Relaxed surfaces of MgCd2Se2S (Cmc21)

Miller indices refer to the conventional cell with roughly a = 12.8 Å, b = 7.4 Å, c = 6.9 Å. A slab's termination, or an adsorbate's site, needn't be the most stable one. Unless it was free, the lattice is the bulk crystal's, which may come from another functional.

A (100) slab (8 Cd, 4 Mg, 4 S and 8 Se atoms), relaxed in r2SCAN+rVV10:
24
Lattice="6.8435 0 0 0 7.286 0 0 0 24.7966" pbc="T T F"
Se 4.3 2.255 6.999
Se 0.878 5.031 6.999
Cd 6.708 2.785 7.709
Cd 3.286 4.501 7.709
Mg 3.497 1.102 9.119
Mg 0.075 6.184 9.119
S 1.033 1.153 9.251
S 4.455 6.133 9.251
Se 4.398 2.384 11.196
Se 0.977 4.902 11.196
Cd 0.215 2.362 11.35
Cd 3.637 4.924 11.35
Cd 3.637 1.281 13.446
Cd 0.215 6.005 13.446
Se 0.977 1.259 13.6
Se 4.398 6.027 13.6
S 4.455 2.49 15.546
S 1.033 4.796 15.546
Mg 0.075 2.541 15.678
Mg 3.497 4.745 15.678
Cd 3.286 0.858 17.087
Cd 6.708 6.428 17.087
Se 0.878 1.388 17.798
Se 4.3 5.898 17.798

A (110) slab (8 Cd, 4 Mg, 4 S and 8 Se atoms), relaxed in r2SCAN+rVV10 with the first 8 atoms held:
24
Lattice="6.8435 0 0 0 7.3117 0 0 0 24.9859" pbc="T T F"
S 0.982 4.24 11.4
Mg 3.425 4.237 11.395
Cd 0.128 6.635 11.476
Se 4.322 6.635 11.479
Cd 0.128 3.1 13.507
Se 4.322 3.102 13.509
Se 0.9 0.58 13.665
Cd 3.55 0.582 13.667
Se 4.239 6.939 7.019
Se 0.825 4.103 7.171
Cd 6.647 6.385 7.7
Cd 3.236 4.703 7.794
Cd 3.594 0.727 9.313
Se 0.916 0.726 9.392
Mg 0.027 3.145 9.399
S 4.399 3.162 9.436
Se 0.918 4.351 15.688
Cd 3.594 4.339 15.767
Mg 0.033 6.751 15.828
S 4.408 6.782 15.795
Mg 3.21 0.955 17.29
Cd 6.655 2.623 17.319
S 0.943 0.503 17.784
Se 4.243 3.127 17.995

A (310) slab (12 Cd, 6 Mg, 6 S and 12 Se atoms), relaxed in r2SCAN+rVV10:
36
Lattice="6.8435 0 0 0 12.6346 0 0 0 23.0888" pbc="T T F"
Se 4.232 1.075 6.908
Se 4.252 9.45 7.041
S 4.388 5.402 7.193
Cd 6.589 1.09 7.805
Mg 6.607 5.397 7.91
Cd 6.605 9.417 7.941
Cd 3.68 3.255 8.25
Mg 3.519 7.354 8.302
Cd 3.677 11.614 8.394
Se 0.987 3.267 8.511
S 1.042 7.339 8.547
Se 0.983 11.604 8.669
Se 4.441 7.427 10.752
Se 4.412 3.092 10.852
S 4.484 11.697 10.872
Cd 0.257 7.403 11.014
Cd 0.219 3.098 11.07
Mg 0.087 11.702 11.09
Mg 3.508 0.992 11.999
Cd 3.64 9.596 12.019
Cd 3.678 5.291 12.075
S 1.063 0.997 12.217
Se 0.99 9.602 12.237
Se 1.019 5.267 12.337
Se 4.404 1.09 14.42
S 4.463 5.355 14.542
Se 4.409 9.427 14.578
Cd 0.255 1.08 14.695
Mg 0.097 5.34 14.787
Cd 0.258 9.439 14.839
Cd 3.183 3.277 15.147
Mg 3.185 7.297 15.179
Cd 3.167 11.604 15.284
S 0.967 7.292 15.896
Se 0.831 3.244 16.048
Se 0.81 11.619 16.181

A (010) slab (12 Cd, 6 Mg, 6 S and 12 Se atoms), relaxed in r2SCAN+rVV10:
36
Lattice="6.8435 0 0 0 12.6791 0 0 0 23.0795" pbc="T T F"
S 0.95 0 7.05
Se 0.829 4.326 7.061
Se 0.829 8.353 7.061
Mg 3.165 0 7.772
Cd 3.183 4.299 7.96
Cd 3.183 8.38 7.96
Cd 0.26 2.078 8.26
Cd 0.26 10.601 8.26
Se 4.41 2.065 8.517
Mg 0.098 6.34 8.46
Se 4.41 10.614 8.517
S 4.454 6.34 8.701
S 1.089 6.34 10.749
Se 0.992 2.055 10.865
Se 0.992 10.624 10.865
Mg 3.539 6.34 10.988
Cd 3.643 2.037 11.082
Cd 3.643 10.642 11.082
Cd 0.221 4.302 11.997
Cd 0.221 8.377 11.997
Mg 0.117 0 12.092
Se 4.414 4.284 12.214
Se 4.414 8.395 12.214
S 4.511 0 12.331
S 1.032 0 14.378
Mg 3.52 0 14.62
Se 0.988 4.275 14.563
Se 0.988 8.404 14.563
Cd 3.681 4.262 14.819
Cd 3.681 8.417 14.819
Cd 6.605 2.04 15.119
Cd 6.605 10.639 15.119
Mg 6.587 6.34 15.308
Se 4.251 2.013 16.018
S 4.372 6.34 16.03
Se 4.251 10.666 16.018
